Relaxed structures from a DFT study of S substituting for Si at the Σ5 (210)[001] symmetric tilt grain boundary in fluorite NiSi2

They can include metastable forms and reference structures, such as a clean host or a free molecule. Learned potentials proposed many of the starting structures, and made any amorphous part.

A slab (Ni84SSi167), relaxed in r2SCAN with the first 42 atoms held:
252
Lattice="10.7722 0 0 5.3861 12.0437 0 0 0 38.74" pbc="T T F"
Si 4.012 5.509 17.195
Si 6.872 5.541 17.186
Si 9.374 5.605 17.165
Si 12.158 5.59 17.237
Si 12.091 11.531 17.195
Si 6.681 11.626 17.165
Si 9.465 11.612 17.237
Si 14.951 11.562 17.186
Ni 5.518 3.776 17.561
Ni 10.69 3.77 17.592
Ni 7.997 9.792 17.592
Ni 13.597 9.798 17.561
Si 9.658 1.778 18.172
Si 6.965 7.8 18.172
Si 6.601 1.78 18.279
Si 3.908 7.803 18.279
Si 2.777 2.06 18.673
Si 10.856 8.082 18.673
Si 12.164 4.05 19.293
Si 4.039 4.059 19.288
Ni 2.717 5.968 19.281
Si 9.471 10.072 19.293
Si 12.118 10.081 19.288
Ni 10.796 11.989 19.281
Si 9.286 4.133 19.361
Si 6.593 10.155 19.361
Si 6.804 3.947 19.474
Si 14.883 9.969 19.474
Ni 10.624 0.05 19.753
Ni 7.931 6.073 19.753
Si 1.223 1.742 20.458
Si 4.324 1.721 20.476
Ni 6.716 1.801 20.549
Si 9.167 1.834 20.487
Si 12.403 7.743 20.476
Ni 4.023 7.823 20.549
Si 9.302 7.764 20.458
Si 6.474 7.856 20.487
Ni 10.736 3.636 21.116
Ni 8.043 9.658 21.116
Ni 5.267 3.76 21.173
Ni 13.346 9.782 21.173
S 8.332 9.541 6.277
Si 9.413 1.676 6.458
Si 9.39 7.519 6.561
Si 0.98 2.111 6.791
Ni 5.37 12.001 7.142
Ni 8.256 5.628 7.221
Si 9.905 3.963 7.385
Si 6.496 4.14 7.545
Si 12.19 10.12 7.642
Si 6.692 10.156 7.624
Si 14.705 10.17 7.553
Si 4.039 4.169 7.66
Ni 12.271 4.167 7.713
Ni 9.853 10.373 7.738
Ni 7.985 2.381 8.137
Ni 2.833 2.246 8.22
Ni 10.937 8.223 8.158
Ni 5.299 8.372 8.231
Si 4.131 0.438 8.631
Si 6.66 0.503 8.613
Si 12.226 6.395 8.583
Si 3.998 6.512 8.599
Si 6.716 6.555 8.622
Si 1.435 0.517 8.758
Si 9.367 0.575 8.772
Si 9.452 6.593 8.846
Ni 5.357 4.808 9.527
Ni 10.738 4.781 9.481
Ni 8.081 10.781 9.454
Ni 13.454 10.859 9.5
Si 9.513 9.033 9.815
Si 1.395 3.014 9.863
Si 6.722 3.009 9.916
Si 9.399 2.965 9.883
Si 6.739 8.977 9.885
Si 12.163 8.982 9.939
Si 14.791 9.033 9.943
Si 4.064 2.964 9.969
Ni 5.417 1.171 10.538
Ni 10.799 1.19 10.541
Ni 13.488 7.177 10.524
Ni 8.079 7.234 10.563
Si 12.136 5.417 11.15
Si 6.751 11.435 11.147
Si 9.456 11.441 11.144
Si 4.036 5.426 11.2
Si 6.747 5.441 11.157
Si 9.417 5.43 11.164
Si 12.114 11.454 11.187
Si 14.836 11.453 11.173
Ni 8.092 3.616 11.743
Ni 5.399 9.636 11.745
Ni 2.703 3.616 11.794
Ni 10.794 9.631 11.77
Si 1.352 1.822 12.321
Si 4.062 1.803 12.311
Si 6.751 1.807 12.301
Si 9.444 1.822 12.31
Si 4.053 7.82 12.299
Si 6.751 7.843 12.327
Si 12.143 7.818 12.305
Si 9.428 7.857 12.324
Ni 2.717 0.031 12.95
Ni 8.092 0.031 12.968
Ni 5.402 6.055 12.979
Ni 10.789 6.058 12.952
Si 6.74 4.249 13.518
Si 9.45 4.257 13.518
Si 6.758 10.28 13.515
Si 14.82 10.271 13.524
Si 4.052 4.245 13.579
Si 12.127 4.252 13.573
Si 9.444 10.273 13.567
Si 12.13 10.266 13.572
Ni 5.412 2.423 14.081
Ni 10.77 2.441 14.099
Ni 13.491 8.443 14.076
Ni 8.082 8.473 14.108
Si 1.377 0.684 14.744
Si 9.423 0.657 14.743
Si 6.735 6.685 14.746
Si 9.454 6.711 14.745
Si 6.759 0.645 14.754
Si 4.039 0.671 14.773
Si 4.066 6.667 14.758
Si 12.115 6.693 14.772
Ni 8.097 4.903 15.274
Ni 5.404 10.922 15.275
Ni 2.701 4.898 15.369
Ni 10.784 10.919 15.368
Si 4.079 3.054 15.942
Si 6.773 3.057 15.857
Si 9.42 3.096 15.858
Si 4.079 9.076 15.857
Si 6.729 9.118 15.86
Si 12.16 9.076 15.94
Si 12.102 3.084 15.952
Si 9.413 9.111 15.956
Ni 2.688 1.304 16.551
Ni 8.097 1.273 16.566
Ni 5.402 7.295 16.567
Ni 10.767 7.327 16.552
Si 12.158 5.449 21.506
Si 4.002 5.648 21.488
Si 9.464 11.47 21.507
Si 12.081 11.669 21.487
Si 9.384 5.472 21.585
Si 6.691 11.493 21.585
Si 6.712 5.463 21.666
Si 14.791 11.485 21.666
Ni 2.716 1.215 22.196
Ni 10.795 7.237 22.196
Ni 8.157 1.229 22.425
Ni 5.465 7.25 22.425
Si 1.356 3.011 22.842
Si 6.722 3.005 22.782
Si 9.435 9.033 22.842
Si 14.801 9.027 22.782
Si 4.016 3.033 22.876
Si 9.464 3.026 22.933
Si 6.771 9.048 22.934
Si 12.095 9.054 22.877
Ni 8.105 4.832 23.442
Ni 2.673 4.867 23.364
Ni 5.412 10.854 23.442
Ni 10.752 10.889 23.364
Si 1.389 0.596 24.016
Si 4.038 0.619 24.006
Si 9.468 6.618 24.016
Si 12.117 6.642 24.006
Si 6.737 0.591 24.078
Si 9.473 0.592 24.109
Si 4.044 6.613 24.079
Si 6.78 6.613 24.109
Ni 5.387 2.394 24.643
Ni 13.466 8.416 24.643
Ni 10.851 2.389 24.69
Ni 8.158 8.41 24.691
Si 4.049 4.213 25.195
Si 6.74 4.181 25.232
Si 9.461 4.191 25.241
Si 12.161 4.219 25.221
Si 6.768 10.213 25.241
Si 9.468 10.241 25.221
Si 12.128 10.235 25.195
Si 14.819 10.203 25.232
Ni 10.803 6.004 25.789
Ni 8.11 12.026 25.79
Ni 5.393 5.978 25.869
Ni 13.472 12 25.869
Si 4.073 1.769 26.445
Si 12.152 7.791 26.445
Si 1.395 1.757 26.468
Si 6.737 1.776 26.458
Si 9.444 1.756 26.451
Si 4.044 7.798 26.458
Si 6.751 7.778 26.452
Si 9.474 7.779 26.468
Ni 2.747 3.577 27.003
Ni 8.096 3.55 27.009
Ni 5.403 9.572 27.009
Ni 10.826 9.598 27.003
Si 9.424 5.381 27.587
Si 12.163 5.386 27.581
Si 6.731 11.403 27.587
Si 9.47 11.408 27.581
Si 6.749 5.339 27.677
Si 4.069 5.362 27.678
Si 12.148 11.384 27.678
Si 14.828 11.361 27.677
Ni 10.785 1.12 28.191
Ni 5.41 1.159 28.22
Ni 8.092 7.142 28.191
Ni 13.488 7.181 28.22
Si 1.337 2.936 28.802
Si 9.417 8.958 28.802
Si 4.052 2.943 28.889
Si 9.452 2.913 28.852
Si 6.759 8.934 28.852
Si 12.131 8.965 28.889
Si 6.771 2.967 28.96
Si 4.078 8.988 28.96
Ni 10.788 4.751 29.221
Ni 8.095 10.773 29.221
Ni 5.402 4.742 29.411
Ni 13.482 10.764 29.411
Si 3.985 0.49 29.995
Si 6.826 0.529 30.021
Si 12.064 6.512 29.995
Si 4.133 6.551 30.021
Si 9.499 0.49 30.105
Si 6.806 6.512 30.105
Si 1.239 0.382 30.211
Si 9.318 6.404 30.212
Ni 2.582 2.253 30.549
Ni 10.661 8.275 30.549
Ni 8.194 2.323 30.626
Ni 5.5 8.345 30.626
Si 9.597 4.099 31.179
Si 12.043 4.114 31.16
Si 6.904 10.121 31.179
Si 9.35 10.136 31.161
Si 4.048 4.039 31.254
Si 12.127 10.061 31.253
Ni 2.701 5.903 31.626
Ni 10.78 11.924 31.626
Si 6.529 1.871 32.074
Si 3.835 7.893 32.074
Si 4.156 1.774 32.237
Si 12.235 7.796 32.237

A slab (Ni84SSi167), relaxed in r2SCAN with the first 42 atoms held:
252
Lattice="10.7722 0 0 5.3861 12.0437 0 0 0 38.74" pbc="T T F"
Si 4.012 5.509 17.195
Si 6.872 5.541 17.186
Si 9.374 5.605 17.165
Si 12.158 5.59 17.237
Si 12.091 11.531 17.195
Si 6.681 11.626 17.165
Si 9.465 11.612 17.237
Si 14.951 11.562 17.186
Ni 5.518 3.776 17.561
Ni 10.69 3.77 17.592
Ni 7.997 9.792 17.592
Ni 13.597 9.798 17.561
Si 9.658 1.778 18.172
Si 6.965 7.8 18.172
Si 6.601 1.78 18.279
Si 3.908 7.803 18.279
Si 2.777 2.06 18.673
Si 10.856 8.082 18.673
Si 12.164 4.05 19.293
Si 4.039 4.059 19.288
Ni 2.717 5.968 19.281
Si 9.471 10.072 19.293
Si 12.118 10.081 19.288
Ni 10.796 11.989 19.281
Si 9.286 4.133 19.361
Si 6.593 10.155 19.361
Si 6.804 3.947 19.474
Si 14.883 9.969 19.474
Ni 10.624 0.05 19.753
Ni 7.931 6.073 19.753
Si 1.223 1.742 20.458
Si 4.324 1.721 20.476
Ni 6.716 1.801 20.549
Si 9.167 1.834 20.487
Si 12.403 7.743 20.476
Ni 4.023 7.823 20.549
Si 9.302 7.764 20.458
Si 6.474 7.856 20.487
Ni 10.736 3.636 21.116
Ni 8.043 9.658 21.116
Ni 5.267 3.76 21.173
Ni 13.346 9.782 21.173
Si 9.518 1.741 6.509
Si 6.822 7.762 6.507
Si 1.122 2.018 6.762
Si 9.197 8.044 6.765
Ni 8.137 5.956 7.137
Ni 5.445 11.977 7.137
Si 9.697 4.139 7.479
Si 6.624 4.198 7.548
Si 7.006 10.159 7.477
Si 14.701 10.22 7.548
Si 4.1 4.18 7.63
Si 12.178 10.202 7.63
Ni 12.171 4.111 7.697
Ni 9.482 10.136 7.699
Ni 8.036 2.373 8.142
Ni 5.342 8.395 8.142
Ni 2.887 2.256 8.202
Ni 10.965 8.277 8.202
Si 12.219 6.393 8.549
Si 4.14 0.372 8.55
Si 6.697 0.514 8.589
Si 4.003 6.535 8.589
Si 1.442 0.543 8.798
Si 9.408 0.559 8.764
Si 6.715 6.582 8.765
Si 9.52 6.565 8.798
Ni 5.394 4.841 9.513
Ni 10.762 4.784 9.516
Ni 8.069 10.806 9.515
Ni 13.472 10.864 9.513
Si 1.409 3.008 9.841
Si 9.488 9.03 9.842
Si 6.737 3.009 9.899
Si 9.412 2.986 9.894
Si 4.044 9.031 9.899
Si 6.718 9.008 9.894
Si 4.094 2.993 9.952
Si 12.172 9.015 9.952
Ni 5.423 1.171 10.507
Ni 13.502 7.192 10.507
Ni 10.792 1.212 10.558
Ni 8.099 7.234 10.558
Si 4.044 5.436 11.184
Si 6.761 5.444 11.184
Si 9.428 5.429 11.175
Si 12.161 5.431 11.154
Si 6.735 11.45 11.174
Si 9.468 11.453 11.154
Si 12.123 11.458 11.185
Si 14.84 11.466 11.184
Ni 8.085 3.614 11.747
Ni 5.392 9.636 11.747
Ni 2.723 3.623 11.784
Ni 10.802 9.645 11.784
Si 1.362 1.841 12.322
Si 4.071 1.804 12.291
Si 6.748 1.802 12.296
Si 9.443 1.828 12.323
Si 4.055 7.824 12.296
Si 12.151 7.826 12.291
Si 6.75 7.85 12.322
Si 9.441 7.863 12.322
Ni 2.72 0.044 12.957
Ni 8.092 0.037 12.978
Ni 5.399 6.059 12.978
Ni 10.799 6.066 12.957
Si 6.737 4.25 13.523
Si 9.454 4.262 13.517
Si 6.761 10.284 13.517
Si 14.816 10.272 13.523
Si 4.058 4.249 13.581
Si 12.136 4.257 13.565
Si 9.443 10.279 13.565
Si 12.137 10.27 13.581
Ni 5.41 2.42 14.076
Ni 10.777 2.453 14.102
Ni 13.489 8.441 14.076
Ni 8.084 8.475 14.102
Si 1.378 0.692 14.746
Si 9.43 0.667 14.745
Si 6.737 6.689 14.745
Si 9.457 6.714 14.747
Si 6.756 0.647 14.756
Si 4.04 0.673 14.778
Si 4.064 6.669 14.756
Si 12.119 6.695 14.777
Ni 8.098 4.905 15.271
Ni 5.405 10.927 15.271
Ni 2.702 4.898 15.369
Ni 10.781 10.92 15.369
Si 4.079 3.054 15.94
Si 6.773 3.057 15.856
Si 9.421 3.099 15.859
Si 4.08 9.078 15.856
Si 6.729 9.12 15.859
Si 12.159 9.075 15.94
Si 12.106 3.088 15.955
Si 9.412 9.11 15.955
Ni 2.688 1.305 16.555
Ni 8.096 1.273 16.565
Ni 5.403 7.295 16.565
Ni 10.767 7.327 16.555
Si 12.157 5.449 21.507
Si 4.001 5.647 21.487
Si 9.461 11.472 21.504
Si 12.08 11.671 21.482
Si 9.383 5.471 21.587
Si 6.69 11.494 21.584
Si 6.713 5.464 21.668
Si 14.79 11.487 21.663
Ni 2.714 1.217 22.198
Ni 10.796 7.237 22.198
Ni 8.156 1.23 22.424
Ni 5.463 7.25 22.425
Si 1.353 3.012 22.845
Si 6.721 3.006 22.784
Si 9.435 9.034 22.84
Si 14.8 9.026 22.785
Si 4.016 3.033 22.877
Si 9.462 3.028 22.934
Si 6.769 9.048 22.932
Si 12.097 9.054 22.88
Ni 8.106 4.833 23.446
Ni 2.671 4.867 23.365
Ni 5.41 10.856 23.435
Ni 10.751 10.893 23.352
Si 1.386 0.598 24.017
Si 4.036 0.619 24.006
Si 9.471 6.618 24.019
Si 12.115 6.64 24.011
Si 6.735 0.591 24.076
Si 9.471 0.593 24.108
Si 4.045 6.61 24.079
Si 6.777 6.613 24.11
Ni 5.386 2.394 24.644
Ni 10.843 2.391 24.694
Ni 8.156 8.41 24.683
Ni 13.467 8.413 24.657
Si 4.048 4.212 25.195
Si 6.739 4.178 25.233
Si 12.158 4.219 25.221
Si 6.767 10.214 25.235
Si 9.466 10.243 25.209
Si 12.124 10.24 25.184
Si 14.819 10.207 25.224
Si 9.455 4.192 25.25
Ni 10.804 6.005 25.801
Ni 8.107 12.025 25.79
Ni 5.396 5.977 25.872
Ni 13.469 12 25.866
Si 4.072 1.763 26.445
Si 6.756 7.779 26.448
Si 1.389 1.752 26.467
Si 6.732 1.772 26.459
Si 9.438 1.756 26.454
Si 4.044 7.793 26.469
Si 9.468 7.783 26.463
Si 12.149 7.79 26.456
Ni 8.085 3.548 27.023
Ni 2.744 3.572 27.001
Ni 5.406 9.575 26.996
Ni 10.821 9.609 26.981
Si 9.422 5.375 27.593
Si 12.159 5.381 27.591
Si 6.734 11.398 27.592
Si 9.459 11.401 27.584
Si 6.739 5.34 27.693
Si 4.067 5.353 27.671
Si 12.149 11.383 27.679
Si 14.821 11.361 27.671
Ni 10.778 1.11 28.19
Ni 5.408 1.152 28.228
Ni 8.094 7.142 28.195
Ni 13.483 7.177 28.248
Si 1.331 2.924 28.79
Si 9.432 8.948 28.791
Si 4.041 2.931 28.889
Si 9.449 2.908 28.862
Si 6.737 8.919 28.86
Si 4.081 8.996 28.905
Si 12.129 8.981 28.859
Si 6.761 2.968 28.968
Ni 10.789 4.741 29.232
Ni 8.091 10.739 29.232
Ni 5.382 4.747 29.432
Ni 13.483 10.757 29.42
Si 3.966 0.476 29.99
Si 6.821 0.526 30.033
Si 12.066 6.486 30.018
Si 4.09 6.551 30.017
Si 9.492 0.492 30.103
Si 6.807 6.516 30.085
Si 1.226 0.358 30.228
Si 9.338 6.418 30.212
Ni 2.56 2.225 30.531
Ni 10.716 8.276 30.516
Ni 8.183 2.326 30.634
Ni 5.456 8.307 30.595
Si 4.05 3.958 31.247
Si 9.594 4.107 31.191
Si 12.046 4.085 31.159
Si 6.902 10.094 31.195
Si 9.368 10.12 31.166
Si 12.068 10.118 31.242
Ni 10.752 11.955 31.628
Ni 2.701 5.822 31.664
Si 6.477 1.917 32.057
S 3.872 7.681 32.141
Si 4.096 1.739 32.267
Si 12.336 7.843 32.272

A slab (Ni84SSi167), relaxed in r2SCAN with the first 42 atoms held:
252
Lattice="10.7722 0 0 5.3861 12.0437 0 0 0 38.74" pbc="T T F"
Si 4.012 5.509 17.195
Si 6.872 5.541 17.186
Si 9.374 5.605 17.165
Si 12.158 5.59 17.237
Si 12.091 11.531 17.195
Si 6.681 11.626 17.165
Si 9.465 11.612 17.237
Si 14.951 11.562 17.186
Ni 5.518 3.776 17.561
Ni 10.69 3.77 17.592
Ni 7.997 9.792 17.592
Ni 13.597 9.798 17.561
Si 9.658 1.778 18.172
Si 6.965 7.8 18.172
Si 6.601 1.78 18.279
Si 3.908 7.803 18.279
Si 2.777 2.06 18.673
Si 10.856 8.082 18.673
Si 12.164 4.05 19.293
Si 4.039 4.059 19.288
Ni 2.717 5.968 19.281
Si 9.471 10.072 19.293
Si 12.118 10.081 19.288
Ni 10.796 11.989 19.281
Si 9.286 4.133 19.361
Si 6.593 10.155 19.361
Si 6.804 3.947 19.474
Si 14.883 9.969 19.474
Ni 10.624 0.05 19.753
Ni 7.931 6.073 19.753
Si 1.223 1.742 20.458
Si 4.324 1.721 20.476
Ni 6.716 1.801 20.549
Si 9.167 1.834 20.487
Si 12.403 7.743 20.476
Ni 4.023 7.823 20.549
Si 9.302 7.764 20.458
Si 6.474 7.856 20.487
Ni 10.736 3.636 21.116
Ni 8.043 9.658 21.116
Ni 5.267 3.76 21.173
Ni 13.346 9.782 21.173
Si 9.513 1.736 6.506
Si 6.827 7.759 6.508
Si 1.115 2.022 6.767
Si 9.203 8.035 6.761
Ni 8.139 5.95 7.136
Ni 5.444 11.977 7.138
Si 9.701 4.132 7.476
Si 6.621 4.195 7.546
Si 7.005 10.159 7.479
Si 14.704 10.218 7.55
Si 4.096 4.178 7.632
Si 12.181 10.198 7.629
Ni 12.181 4.114 7.7
Ni 9.475 10.129 7.696
Ni 8.034 2.37 8.142
Ni 5.345 8.393 8.143
Ni 2.886 2.252 8.204
Ni 10.967 8.275 8.201
Si 4.14 0.368 8.549
Si 12.221 6.392 8.55
Si 6.696 0.509 8.587
Si 4.005 6.535 8.593
Si 1.442 0.54 8.798
Si 9.407 0.558 8.765
Si 6.717 6.578 8.764
Si 9.521 6.562 8.797
Ni 5.393 4.84 9.512
Ni 10.763 4.781 9.514
Ni 8.07 10.803 9.517
Ni 13.473 10.86 9.512
Si 1.41 3.006 9.842
Si 9.489 9.027 9.841
Si 6.737 3.007 9.898
Si 9.411 2.984 9.893
Si 4.045 9.028 9.899
Si 6.72 9.005 9.895
Si 4.094 2.991 9.951
Si 12.172 9.013 9.951
Ni 5.424 1.168 10.507
Ni 13.501 7.191 10.507
Ni 10.792 1.21 10.558
Ni 8.1 7.231 10.558
Si 4.044 5.434 11.185
Si 6.761 5.442 11.184
Si 9.429 5.426 11.174
Si 12.161 5.429 11.154
Si 6.735 11.449 11.175
Si 9.468 11.452 11.155
Si 12.124 11.455 11.184
Si 14.84 11.464 11.184
Ni 8.085 3.613 11.746
Ni 5.392 9.634 11.747
Ni 2.724 3.621 11.784
Ni 10.802 9.643 11.784
Si 1.362 1.84 12.322
Si 4.072 1.803 12.291
Si 6.748 1.8 12.295
Si 9.443 1.827 12.322
Si 4.055 7.823 12.296
Si 6.75 7.848 12.322
Si 12.151 7.825 12.291
Si 9.442 7.861 12.321
Ni 2.719 0.043 12.958
Ni 8.093 0.036 12.977
Ni 5.399 6.058 12.977
Ni 10.799 6.064 12.957
Si 6.737 4.249 13.523
Si 9.454 4.261 13.517
Si 6.762 10.282 13.517
Si 14.816 10.27 13.523
Si 4.058 4.247 13.581
Si 12.137 4.255 13.565
Si 9.443 10.277 13.565
Si 12.137 10.269 13.581
Ni 5.411 2.419 14.076
Ni 10.777 2.452 14.102
Ni 13.489 8.44 14.077
Ni 8.084 8.473 14.102
Si 1.378 0.691 14.747
Si 9.43 0.666 14.745
Si 6.737 6.688 14.745
Si 9.458 6.713 14.747
Si 6.757 0.646 14.755
Si 4.04 0.673 14.778
Si 4.064 6.668 14.756
Si 12.119 6.694 14.778
Ni 8.098 4.904 15.271
Ni 5.405 10.926 15.271
Ni 2.703 4.897 15.369
Ni 10.781 10.919 15.369
Si 4.08 3.053 15.94
Si 6.773 3.056 15.856
Si 9.422 3.098 15.859
Si 4.08 9.078 15.857
Si 6.729 9.12 15.859
Si 12.159 9.075 15.94
Si 12.105 3.088 15.955
Si 9.412 9.109 15.955
Ni 2.688 1.306 16.555
Ni 8.096 1.273 16.565
Ni 5.403 7.295 16.565
Ni 10.767 7.327 16.555
Si 12.159 5.447 21.505
Si 4 5.647 21.484
Si 9.46 11.472 21.506
Si 12.079 11.671 21.486
Si 9.381 5.47 21.584
Si 6.691 11.495 21.583
Si 6.713 5.462 21.666
Si 14.789 11.486 21.665
Ni 2.715 1.217 22.201
Ni 10.794 7.234 22.196
Ni 8.157 1.23 22.425
Ni 5.464 7.247 22.427
Si 1.353 3.01 22.846
Si 6.718 3.004 22.785
Si 9.434 9.032 22.84
Si 14.804 9.028 22.777
Si 4.018 3.033 22.88
Si 9.463 3.025 22.936
Si 6.767 9.048 22.931
Si 12.09 9.055 22.87
Ni 8.103 4.829 23.443
Ni 2.672 4.865 23.364
Ni 5.412 10.857 23.436
Ni 10.748 10.892 23.355
Si 1.386 0.596 24.02
Si 4.034 0.619 24.014
Si 9.465 6.615 24.014
Si 12.116 6.638 24.008
Si 6.732 0.591 24.074
Si 9.469 0.591 24.11
Si 4.044 6.609 24.083
Si 6.777 6.609 24.114
Ni 5.386 2.393 24.648
Ni 13.467 8.419 24.629
Ni 10.847 2.387 24.698
Ni 8.157 8.41 24.684
Si 4.046 4.214 25.205
Si 6.739 4.18 25.239
Si 9.452 4.187 25.247
Si 12.162 4.216 25.22
Si 6.764 10.214 25.237
Si 9.461 10.244 25.208
Si 12.123 10.235 25.186
Si 14.813 10.206 25.218
Ni 10.798 5.998 25.793
Ni 8.106 12.026 25.802
Ni 5.391 5.974 25.884
Ni 13.462 11.997 25.864
Si 4.04 7.795 26.445
Si 6.748 7.782 26.44
Si 12.142 7.794 26.416
Si 9.433 1.748 26.454
Si 1.388 1.756 26.478
Si 4.069 1.771 26.451
Si 6.732 1.772 26.466
Si 9.469 7.778 26.464
Ni 8.094 3.549 27.025
Ni 2.745 3.583 27.014
Ni 5.394 9.574 26.99
Ni 10.818 9.603 26.981
Si 9.423 5.38 27.591
Si 12.159 5.385 27.58
Si 6.722 11.395 27.591
Si 9.467 11.397 27.588
Si 6.73 5.329 27.698
Si 4.061 5.382 27.716
Si 12.139 11.384 27.675
Si 14.816 11.355 27.675
Ni 10.768 1.109 28.196
Ni 5.406 1.151 28.232
Ni 8.084 7.135 28.177
Ni 13.466 7.191 28.18
Si 1.315 2.933 28.792
Si 6.762 8.932 28.818
Si 9.44 8.937 28.802
Si 4.03 2.932 28.898
Si 9.447 2.916 28.867
Si 4.069 8.97 28.93
Si 12.125 8.963 28.868
Si 6.746 2.972 28.959
Ni 10.792 4.77 29.247
Ni 8.094 10.742 29.225
Ni 5.375 4.734 29.433
Ni 13.466 10.752 29.408
Si 12.12 6.523 29.941
Si 3.936 0.493 29.968
Si 6.824 0.51 30.052
Si 9.477 0.486 30.111
Si 6.807 6.49 30.088
Si 4.059 6.604 30.117
Si 1.219 0.341 30.219
Si 9.328 6.431 30.174
Ni 2.525 2.22 30.53
Ni 5.535 8.321 30.532
Ni 8.161 2.329 30.621
Ni 10.707 8.284 30.57
Si 12 4.044 31.185
Si 9.547 4.109 31.179
Si 6.891 10.082 31.199
Si 9.343 10.132 31.188
Si 12.012 10.137 31.218
Si 4.012 3.97 31.258
Ni 2.601 5.78 31.639
Ni 10.705 11.979 31.604
Si 6.463 1.914 32.058
Si 4.062 1.74 32.255
Si 12.087 7.562 32.251
S 13.189 9.339 32.83
